Relaxed structures from a DFT study of interstitial H in a stack of monoclinic HfO2(010) between Mo(110) electrodes

They can include metastable forms and reference structures, such as a clean host or a free molecule. Learned potentials proposed many of the starting structures, and made any amorphous part.

A periodic cell (HHf56Mo75O112), relaxed in r2SCAN:
244
Lattice="10.59 0 0 -1.6816 10.0883 0 0.6864 0.2743 29.7696" pbc="T T T"
Mo 1.257 3.588 0.024
Mo 6.83 7.609 0.013
Mo 9.16 2.894 0.06
Mo 1.421 6.302 0.106
Mo 1.713 8.891 0.058
Mo 9.019 0.195 0.16
Mo 6.701 5.004 0.16
Mo 4.983 0.573 2.129
Mo 5.19 3.253 2.15
Mo 2.758 5.284 2.145
Mo 3.043 7.972 2.146
Mo 7.636 1.224 2.162
Mo -0.176 1.906 2.231
Mo 2.487 2.587 2.19
Mo 7.942 3.947 2.18
Mo -0.003 4.589 2.201
Mo 5.423 5.928 2.178
Mo 8.183 6.668 2.199
Mo 0.281 7.252 2.192
Mo 5.726 8.639 2.165
Mo 8.466 9.328 2.2
Mo 0.57 9.981 2.173
Mo 8.893 0.226 4.411
Mo 1.021 0.899 4.394
Mo 3.732 1.579 4.364
Mo 6.442 2.254 4.368
Mo 9.139 2.919 4.404
Mo 1.275 3.589 4.388
Mo 3.981 4.267 4.371
Mo 6.691 4.95 4.396
Mo 9.408 5.601 4.421
Mo 1.52 6.26 4.378
Mo 4.241 6.953 4.378
Mo 6.959 7.623 4.377
Mo -0.927 8.299 4.424
Mo 1.793 8.966 4.355
Mo 4.497 9.642 4.387
Mo 2.986 7.934 6.531
Mo 4.979 0.533 6.566
Mo 7.679 1.241 6.583
Mo 10.391 1.894 6.629
Mo 2.558 2.591 6.58
Mo 5.234 3.264 6.582
Mo 7.927 3.934 6.625
Mo 0.046 4.597 6.619
Mo 2.74 5.264 6.581
Mo 5.484 5.961 6.607
Mo 0.313 7.306 6.598
Mo 5.713 8.628 6.633
Mo 8.429 9.297 6.626
Mo 0.575 9.994 6.589
Mo 8.153 6.609 6.68
Mo 4.046 7.019 8.649
Mo 1.099 0.902 8.68
Mo 3.858 1.635 8.747
Mo 6.388 2.233 8.689
Mo 9.186 2.85 8.73
Mo 9.534 5.587 8.745
Mo 1.81 8.96 8.705
Mo 8.791 0.181 8.804
Mo 1.442 3.497 8.808
Mo 3.963 4.342 8.825
Mo -0.916 8.316 8.792
Mo 4.566 9.685 8.782
Mo 6.475 5.013 8.876
Mo 1.42 6.171 8.918
Mo 7.058 7.62 8.904
O 3.517 8.53 10.289
O 6.828 3.484 10.385
O 9.397 4.221 10.375
O 0.479 9.178 10.383
O 9.049 1.481 10.514
H 2.562 1.976 10.709
O 6.766 6.253 10.658
O 3.448 1.505 10.866
O 1.452 6.469 10.97
Hf 5.09 7.391 11.22
Hf 0.001 2.672 11.295
Hf 5.238 2.61 11.402
Hf -0.318 7.41 11.374
Hf 2.654 4.942 11.61
Hf 7.91 4.761 11.744
Hf 2.086 9.691 11.738
Hf 7.424 9.923 11.779
O 5.462 0.78 12.255
O 0.228 0.862 12.297
O 4.418 5.882 12.323
O 9.639 5.86 12.446
O 1.32 3.559 12.652
O 5.999 8.548 12.661
O 3.954 3.478 12.823
O 0.708 8.472 12.85
O 8.635 8.494 12.786
O 9.242 3.421 12.876
O 6.572 3.494 12.853
O 3.303 8.469 12.968
O 8.082 0.866 13.208
O 2.857 0.79 13.28
O 7.121 5.903 13.276
O 1.945 5.835 13.411
Hf 0.134 4.87 13.913
Hf 5.365 4.89 13.914
Hf -0.586 9.874 13.868
Hf 4.659 9.864 13.863
Hf 2.737 2.565 14.304
Hf 8.012 2.592 14.343
Hf 7.268 7.636 14.311
Hf 1.984 7.612 14.379
O 6.25 1.535 14.929
O 0.971 1.558 14.897
O 5.408 6.659 14.928
O 0.128 6.614 14.968
O 8.671 9.026 15.333
O 1.506 3.957 15.444
O 4.148 3.98 15.364
O 9.453 3.987 15.375
O 3.386 9.043 15.424
O 6.032 9.033 15.394
O 6.786 3.992 15.463
O 0.717 9.027 15.467
O 8.927 1.556 15.839
O 8.084 6.604 15.849
O 3.619 1.572 15.858
O 2.799 6.608 15.939
Hf 0.108 2.592 16.471
Hf 5.396 2.588 16.483
Hf -0.72 7.645 16.493
Hf 4.578 7.639 16.509
Hf 2.819 4.829 16.93
Hf 8.112 4.845 16.919
Hf 2 9.892 16.923
Hf 7.292 9.892 16.9
O 10.745 0.831 17.521
O 4.609 5.863 17.546
O 5.439 0.851 17.561
O 9.882 5.883 17.553
O 5.867 8.508 17.943
O 9.348 3.448 18.021
O 1.402 3.452 17.954
O 4.053 3.452 18.048
O 6.699 3.45 17.96
O 0.575 8.497 17.966
O 8.505 8.502 18.022
O 3.222 8.507 18.068
O 8.089 0.832 18.431
O 7.241 5.882 18.445
O 2.801 0.836 18.454
O 1.962 5.872 18.468
Hf 5.48 4.845 19.082
Hf 0.185 4.851 19.073
Hf -0.652 9.895 19.067
Hf 4.64 9.893 19.083
Hf 2.768 2.587 19.521
Hf 8.07 2.588 19.5
Hf 1.927 7.631 19.524
Hf 7.22 7.631 19.506
O 1.004 1.559 20.122
O 0.157 6.606 20.135
O 5.446 6.604 20.141
O 6.305 1.551 20.152
O 9.488 3.983 20.524
O 8.645 9.017 20.519
O 1.554 3.986 20.635
O 4.201 3.982 20.567
O 6.848 3.981 20.627
O 0.7 9.027 20.636
O 3.354 9.025 20.567
O 5.995 9.016 20.637
O 8.963 1.55 21.009
O 8.094 6.595 21.034
O 3.647 1.567 21.06
O 2.801 6.6 21.069
Hf 0.138 2.605 21.659
Hf 5.437 2.596 21.673
Hf -0.732 7.641 21.663
Hf 4.57 7.621 21.691
Hf 2.861 4.848 22.126
Hf 8.138 4.841 22.098
Hf 1.994 9.884 22.102
Hf 7.284 9.889 22.077
O 5.45 0.843 22.736
O 10.757 0.822 22.682
O 4.642 5.862 22.745
O 9.919 5.863 22.692
O 6.748 3.445 23.136
O 9.381 3.427 23.14
O 1.465 3.475 23.137
O 0.543 8.516 23.146
O 3.189 8.498 23.241
O 5.827 8.491 23.175
O 8.478 8.481 23.174
O 4.109 3.461 23.264
O 8.095 0.793 23.613
O 2.878 0.79 23.691
O 2.018 5.891 23.695
O 7.286 5.877 23.678
Hf 0.208 4.879 24.234
Hf -0.711 9.905 24.246
Hf 5.533 4.83 24.301
Hf 4.588 9.903 24.267
Hf 2.849 2.568 24.692
Hf 8.167 2.557 24.661
Hf 1.848 7.664 24.714
Hf 7.181 7.66 24.691
O 1.076 1.605 25.17
O 0.087 6.648 25.244
O 6.413 1.505 25.363
O 5.404 6.595 25.357
O 9.525 4.004 25.574
O 8.519 9.07 25.645
O 6.935 3.891 25.792
O 4.311 4.034 25.837
O 3.227 9.067 25.775
O 1.621 3.936 25.904
O 0.559 8.987 25.874
O 5.872 8.991 25.891
O 9.249 1.494 26.088
O 3.883 1.675 26.245
O 2.69 6.657 26.334
O 7.992 6.687 26.309
Hf 4.445 7.67 26.809
Hf 0.348 2.561 26.897
Hf 9.735 7.688 26.871
Hf 5.695 2.558 26.998
Hf 8.294 4.833 27.164
Hf 2.97 4.857 27.201
Hf 1.574 10.139 27.233
Hf 7.012 10.054 27.215
O 1.517 1.027 27.604
O 10.05 5.826 27.622
O 7.225 1.323 27.911
O 9.345 3.262 27.928
O 4.547 5.997 28.054
O 6.646 4.103 28.302
O 8.539 9.055 28.3
O 4.98 0.342 28.377
Mo 1.734 1.28 29.636
Mo 4.613 4.472 29.648
Mo 10.095 6.011 29.612
Mo 5.063 9.98 29.551
Mo 5.017 7.287 29.711
Mo -0.256 8.568 29.699
Mo 4.365 1.873 29.764
Mo 7.209 2.483 29.75

A periodic cell (HHf56Mo75O112), relaxed in r2SCAN:
244
Lattice="10.59 0 0 -1.6816 10.0883 0 0.6864 0.2743 29.7696" pbc="T T T"
Mo 1.245 3.592 0.022
Mo 6.811 7.615 0.012
Mo 9.145 2.895 0.057
Mo 1.401 6.31 0.106
Mo 1.696 8.895 0.059
Mo 9.004 0.203 0.161
Mo 6.685 5.011 0.155
Mo 4.962 0.58 2.128
Mo 5.169 3.263 2.15
Mo 2.738 5.291 2.146
Mo 3.021 7.98 2.145
Mo 7.614 1.232 2.161
Mo -0.196 1.916 2.23
Mo 2.466 2.593 2.189
Mo 7.921 3.954 2.178
Mo -0.025 4.597 2.197
Mo 5.404 5.936 2.176
Mo 8.163 6.675 2.201
Mo 0.259 7.26 2.192
Mo 5.705 8.646 2.164
Mo 8.445 9.335 2.199
Mo 0.548 9.991 2.172
Mo 8.868 0.237 4.409
Mo 0.994 0.907 4.389
Mo 3.707 1.588 4.367
Mo 6.418 2.265 4.364
Mo 9.114 2.933 4.399
Mo 1.249 3.6 4.39
Mo 3.959 4.278 4.367
Mo 6.666 4.96 4.397
Mo 9.381 5.612 4.42
Mo 1.498 6.271 4.376
Mo 4.219 6.962 4.377
Mo 6.934 7.631 4.372
Mo -0.949 8.309 4.426
Mo 1.772 8.974 4.352
Mo 4.472 9.652 4.386
Mo 2.966 7.946 6.532
Mo 4.95 0.551 6.562
Mo 7.654 1.256 6.575
Mo 10.363 1.903 6.62
Mo 2.529 2.602 6.569
Mo 5.2 3.276 6.581
Mo 7.902 3.945 6.625
Mo 0.019 4.614 6.62
Mo 2.714 5.275 6.581
Mo 5.462 5.975 6.603
Mo 0.289 7.317 6.598
Mo 5.684 8.64 6.626
Mo 8.394 9.298 6.618
Mo 0.557 10.005 6.594
Mo 8.127 6.621 6.687
Mo 1.022 0.892 8.631
Mo 6.354 2.249 8.678
Mo 9.158 2.876 8.725
Mo 4.032 7.027 8.653
Mo 1.777 8.965 8.696
Mo 8.756 0.19 8.8
Mo 3.837 1.636 8.809
Mo 1.417 3.55 8.799
Mo 3.939 4.353 8.801
Mo 9.51 5.604 8.751
Mo -0.931 8.327 8.8
Mo 4.551 9.703 8.769
Mo 6.436 5.026 8.892
Mo 1.405 6.18 8.925
Mo 7.028 7.634 8.917
H 1.526 2.149 10.026
O 3.496 8.56 10.268
O 6.809 3.482 10.379
O 9.372 4.227 10.374
O 0.506 9.13 10.395
O 9.073 1.47 10.506
O 6.733 6.267 10.672
O 3.607 1.426 10.82
O 1.46 6.468 10.974
Hf 5.046 7.424 11.248
Hf -0.017 2.69 11.313
Hf 5.222 2.549 11.398
Hf -0.307 7.414 11.399
Hf 2.665 4.942 11.617
Hf 7.89 4.763 11.737
Hf 2.104 9.732 11.74
Hf 7.448 9.916 11.786
O 5.536 0.76 12.306
O 0.234 0.867 12.311
O 4.427 5.873 12.323
O 9.646 5.846 12.45
O 1.336 3.563 12.634
O 6.03 8.539 12.669
O 3.967 3.474 12.815
O 8.661 8.485 12.784
O 9.258 3.406 12.866
O 6.592 3.481 12.865
O 0.725 8.477 12.868
O 3.351 8.439 12.951
O 8.125 0.85 13.228
O 2.879 0.796 13.284
O 7.138 5.894 13.284
O 1.96 5.833 13.408
Hf 0.148 4.871 13.914
Hf 5.383 4.877 13.911
Hf 4.694 9.845 13.879
Hf -0.567 9.875 13.869
Hf 2.757 2.565 14.303
Hf 8.026 2.586 14.342
Hf 7.289 7.625 14.315
Hf 2.009 7.614 14.37
O 6.284 1.521 14.95
O 0.993 1.558 14.901
O 5.425 6.651 14.927
O 0.149 6.61 14.968
O 8.693 9.02 15.332
O 1.522 3.956 15.441
O 4.165 3.972 15.361
O 9.467 3.982 15.369
O 3.403 9.035 15.421
O 6.059 9.015 15.409
O 6.8 3.988 15.47
O 0.738 9.024 15.472
O 8.948 1.552 15.845
O 3.64 1.567 15.857
O 2.816 6.602 15.935
O 8.105 6.597 15.851
Hf 0.124 2.587 16.47
Hf 5.414 2.582 16.484
Hf -0.7 7.641 16.492
Hf 4.597 7.628 16.51
Hf 2.834 4.825 16.928
Hf 8.128 4.838 16.92
Hf 2.016 9.888 16.925
Hf 7.311 9.889 16.903
O 10.764 0.827 17.522
O 4.625 5.856 17.545
O 5.453 0.846 17.566
O 9.9 5.877 17.552
O 5.882 8.501 17.95
O 1.417 3.448 17.952
O 4.068 3.447 18.048
O 6.714 3.444 17.965
O 9.363 3.444 18.021
O 0.591 8.491 17.969
O 8.522 8.496 18.022
O 3.237 8.5 18.067
O 8.104 0.826 18.434
O 7.255 5.877 18.445
O 2.815 0.832 18.454
O 1.978 5.867 18.468
Hf 0.199 4.846 19.072
Hf 5.494 4.839 19.083
Hf -0.637 9.889 19.068
Hf 4.654 9.886 19.084
Hf 2.781 2.584 19.519
Hf 8.083 2.583 19.499
Hf 1.94 7.626 19.522
Hf 7.232 7.627 19.505
O 1.017 1.555 20.122
O 0.169 6.601 20.135
O 5.458 6.599 20.142
O 6.319 1.546 20.155
O 9.5 3.979 20.524
O 8.656 9.013 20.519
O 1.566 3.981 20.634
O 4.212 3.978 20.568
O 6.859 3.976 20.628
O 0.712 9.022 20.636
O 3.365 9.02 20.567
O 6.007 9.01 20.639
O 8.974 1.545 21.01
O 8.106 6.59 21.033
O 3.659 1.562 21.059
O 2.812 6.595 21.069
Hf 0.149 2.6 21.657
Hf 5.447 2.591 21.672
Hf -0.721 7.636 21.661
Hf 4.581 7.616 21.69
Hf 2.871 4.845 22.125
Hf 8.148 4.837 22.097
Hf 2.003 9.88 22.102
Hf 7.294 9.885 22.077
O 5.459 0.839 22.736
O 10.767 0.818 22.681
O 4.651 5.858 22.744
O 9.928 5.859 22.692
O 6.757 3.441 23.135
O 9.391 3.423 23.14
O 1.474 3.472 23.137
O 0.55 8.512 23.146
O 3.196 8.494 23.241
O 5.834 8.488 23.176
O 8.486 8.476 23.174
O 4.117 3.456 23.264
O 8.103 0.789 23.613
O 2.885 0.786 23.69
O 2.026 5.888 23.694
O 7.294 5.874 23.677
Hf 0.215 4.876 24.233
Hf -0.705 9.901 24.245
Hf 5.54 4.827 24.3
Hf 4.594 9.899 24.267
Hf 2.853 2.564 24.688
Hf 8.172 2.555 24.657
Hf 1.853 7.661 24.712
Hf 7.186 7.658 24.688
O 1.08 1.603 25.168
O 0.092 6.645 25.245
O 6.417 1.503 25.363
O 5.409 6.592 25.356
O 9.53 4.002 25.573
O 8.523 9.069 25.645
O 6.94 3.889 25.787
O 4.315 4.033 25.837
O 3.231 9.063 25.774
O 1.623 3.934 25.901
O 0.563 8.984 25.872
O 5.876 8.987 25.89
O 9.25 1.492 26.089
O 3.884 1.674 26.245
O 2.693 6.655 26.334
O 7.995 6.686 26.309
Hf 4.449 7.666 26.806
Hf 0.348 2.561 26.894
Hf 9.737 7.688 26.869
Hf 5.696 2.561 26.993
Hf 8.296 4.832 27.16
Hf 2.971 4.855 27.198
Hf 1.571 10.14 27.232
Hf 7.006 10.056 27.215
O 1.513 1.025 27.603
O 10.049 5.829 27.627
O 7.218 1.322 27.912
O 9.347 3.262 27.925
O 4.545 5.994 28.054
O 6.65 4.103 28.294
O 8.528 9.058 28.303
O 4.969 0.342 28.382
Mo 1.721 1.285 29.634
Mo 10.073 6.014 29.618
Mo 5.049 9.984 29.552
Mo 4.59 4.481 29.655
Mo 5 7.293 29.708
Mo -0.275 8.577 29.699
Mo 4.352 1.881 29.762
Mo 7.189 2.489 29.751

A periodic cell (HHf56Mo75O112), relaxed in r2SCAN:
244
Lattice="10.59 0 0 -1.6816 10.0883 0 0.6864 0.2743 29.7696" pbc="T T T"
Mo 3.667 1.597 -0.002
Mo 1.243 3.587 0.026
Mo 6.818 7.61 0.017
Mo 9.145 2.889 0.06
Mo 1.407 6.303 0.109
Mo 1.701 8.892 0.064
Mo 9.007 0.197 0.163
Mo 6.688 5.001 0.16
Mo 4.966 0.575 2.133
Mo 2.741 5.284 2.148
Mo 3.026 7.974 2.15
Mo 7.618 1.224 2.165
Mo -0.194 1.907 2.237
Mo 2.468 2.587 2.193
Mo 5.174 3.253 2.152
Mo 7.923 3.948 2.183
Mo -0.022 4.59 2.201
Mo 5.406 5.929 2.182
Mo 8.164 6.668 2.201
Mo 0.262 7.252 2.193
Mo 5.708 8.638 2.168
Mo 8.451 9.331 2.204
Mo 0.552 9.982 2.176
Mo 8.87 0.224 4.412
Mo 1.001 0.903 4.399
Mo 3.712 1.579 4.369
Mo 6.425 2.255 4.376
Mo 9.121 2.916 4.409
Mo 1.258 3.592 4.392
Mo 3.96 4.265 4.377
Mo 6.669 4.948 4.4
Mo 9.388 5.603 4.424
Mo 1.499 6.262 4.379
Mo 4.223 6.952 4.381
Mo 6.942 7.625 4.382
Mo -0.946 8.303 4.425
Mo 1.773 8.967 4.355
Mo 4.479 9.645 4.391
Mo 2.969 7.937 6.53
Mo 4.955 0.533 6.568
Mo 7.661 1.245 6.592
Mo 10.359 1.894 6.619
Mo 2.529 2.587 6.59
Mo 5.204 3.26 6.595
Mo 7.906 3.933 6.635
Mo 0.022 4.597 6.615
Mo 2.723 5.268 6.583
Mo 5.466 5.962 6.61
Mo 0.297 7.309 6.597
Mo 5.697 8.631 6.636
Mo 8.414 9.302 6.638
Mo 0.555 10 6.596
Mo 8.131 6.605 6.681
Mo 1.121 0.864 8.713
Mo 6.355 2.234 8.691
Mo 9.519 5.589 8.748
Mo 4.031 7.023 8.655
Mo 1.792 8.957 8.716
Mo 8.783 0.189 8.807
Mo 3.851 1.606 8.81
Mo 9.177 2.851 8.752
Mo 1.352 3.463 8.768
Mo 3.936 4.362 8.821
Mo -0.955 8.292 8.793
Mo 4.548 9.684 8.779
Mo 6.47 5.01 8.88
Mo 1.396 6.201 8.885
Mo 7.03 7.617 8.911
H 2.794 3.57 10.076
O 3.491 8.535 10.283
O 0.4 9.222 10.338
O 6.808 3.479 10.384
O 9.398 4.222 10.382
O 9.029 1.488 10.529
O 6.745 6.248 10.663
O 3.568 1.474 10.833
O 1.431 6.474 10.954
Hf 5.074 7.413 11.234
Hf 0.014 2.657 11.303
Hf 5.216 2.562 11.408
Hf -0.325 7.43 11.385
Hf 2.658 4.987 11.617
Hf 7.904 4.752 11.74
Hf 2.107 9.757 11.706
Hf 7.434 9.921 11.782
O 5.532 0.77 12.284
O 0.251 0.852 12.279
O 4.424 5.895 12.337
O 9.64 5.865 12.438
O 1.332 3.578 12.618
O 6.022 8.543 12.668
O 3.969 3.494 12.822
O 0.729 8.496 12.825
O 8.656 8.492 12.782
O 9.26 3.416 12.867
O 6.592 3.484 12.867
O 3.334 8.472 12.959
O 8.124 0.854 13.233
O 2.881 0.807 13.281
O 7.137 5.899 13.277
O 1.953 5.851 13.401
Hf 0.142 4.878 13.903
Hf 5.384 4.885 13.913
Hf -0.563 9.879 13.863
Hf 4.685 9.853 13.879
Hf 2.756 2.573 14.298
Hf 8.025 2.593 14.341
Hf 7.287 7.631 14.312
Hf 2.005 7.633 14.361
O 6.273 1.531 14.941
O 0.982 1.568 14.881
O 5.428 6.657 14.931
O 0.138 6.625 14.951
O 8.691 9.028 15.327
O 1.518 3.965 15.431
O 4.164 3.981 15.364
O 9.465 3.99 15.366
O 3.402 9.045 15.426
O 6.054 9.025 15.404
O 6.799 3.994 15.47
O 0.736 9.034 15.457
O 8.942 1.561 15.847
O 8.102 6.604 15.85
O 3.631 1.577 15.857
O 2.812 6.611 15.924
Hf 0.122 2.594 16.464
Hf 5.41 2.589 16.484
Hf -0.703 7.645 16.485
Hf 4.593 7.635 16.508
Hf 2.83 4.834 16.922
Hf 8.126 4.845 16.919
Hf 2.014 9.895 16.923
Hf 7.309 9.894 16.9
O 10.765 0.832 17.514
O 4.618 5.864 17.545
O 9.9 5.883 17.546
O 5.45 0.852 17.564
O 1.415 3.455 17.946
O 5.88 8.507 17.947
O 6.711 3.449 17.964
O 9.362 3.45 18.018
O 4.064 3.455 18.047
O 0.589 8.499 17.959
O 8.52 8.503 18.019
O 3.234 8.507 18.067
O 8.103 0.831 18.433
O 7.252 5.883 18.442
O 2.814 0.837 18.454
O 1.974 5.874 18.463
Hf 5.49 4.844 19.082
Hf 0.197 4.851 19.068
Hf -0.639 9.895 19.064
Hf 4.652 9.891 19.082
Hf 2.779 2.589 19.517
Hf 8.081 2.588 19.498
Hf 1.938 7.631 19.52
Hf 7.23 7.633 19.503
O 1.013 1.56 20.117
O 0.166 6.606 20.131
O 5.456 6.604 20.14
O 6.317 1.55 20.153
O 9.498 3.983 20.522
O 8.655 9.017 20.517
O 1.563 3.986 20.631
O 4.21 3.982 20.567
O 6.857 3.981 20.627
O 0.71 9.027 20.633
O 3.363 9.024 20.566
O 6.005 9.014 20.638
O 8.972 1.55 21.009
O 8.103 6.595 21.032
O 3.656 1.567 21.058
O 2.809 6.599 21.067
Hf 0.147 2.604 21.655
Hf 5.445 2.595 21.671
Hf -0.724 7.639 21.659
Hf 4.579 7.62 21.689
Hf 2.868 4.848 22.125
Hf 8.146 4.841 22.096
Hf 2.002 9.884 22.1
Hf 7.292 9.889 22.076
O 5.457 0.842 22.735
O 10.766 0.821 22.68
O 4.648 5.861 22.744
O 9.927 5.863 22.69
O 6.754 3.444 23.135
O 9.388 3.426 23.139
O 1.472 3.475 23.135
O 0.549 8.515 23.144
O 3.194 8.497 23.24
O 5.833 8.49 23.176
O 8.484 8.48 23.173
O 4.115 3.459 23.264
O 8.102 0.792 23.613
O 2.884 0.789 23.69
O 2.024 5.89 23.694
O 7.292 5.875 23.677
Hf 0.213 4.877 24.232
Hf -0.706 9.903 24.244
Hf 5.538 4.828 24.3
Hf 4.592 9.901 24.266
Hf 2.852 2.566 24.689
Hf 8.171 2.557 24.658
Hf 1.852 7.663 24.712
Hf 7.185 7.659 24.689
O 1.079 1.604 25.169
O 0.09 6.646 25.244
O 6.416 1.503 25.363
O 5.408 6.592 25.356
O 9.527 4.003 25.573
O 8.523 9.069 25.645
O 6.937 3.889 25.789
O 4.313 4.032 25.836
O 3.231 9.063 25.774
O 1.622 3.935 25.901
O 0.562 8.986 25.873
O 5.875 8.988 25.891
O 9.248 1.493 26.091
O 3.883 1.673 26.246
O 2.691 6.656 26.335
O 7.993 6.686 26.31
Hf 4.448 7.665 26.807
Hf 0.347 2.561 26.894
Hf 9.736 7.687 26.87
Hf 5.695 2.557 26.995
Hf 8.293 4.832 27.163
Hf 2.969 4.855 27.2
Hf 1.57 10.14 27.235
Hf 7.007 10.055 27.216
O 1.513 1.027 27.605
O 10.047 5.826 27.625
O 7.217 1.319 27.914
O 9.347 3.263 27.927
O 4.545 5.992 28.056
O 6.647 4.097 28.298
O 8.528 9.054 28.303
O 4.97 0.338 28.382
Mo 1.72 1.278 29.638
Mo 10.079 6.01 29.616
Mo 5.053 9.979 29.555
Mo 4.592 4.473 29.655
Mo 5.003 7.286 29.714
Mo -0.269 8.567 29.7
Mo 7.19 2.485 29.754
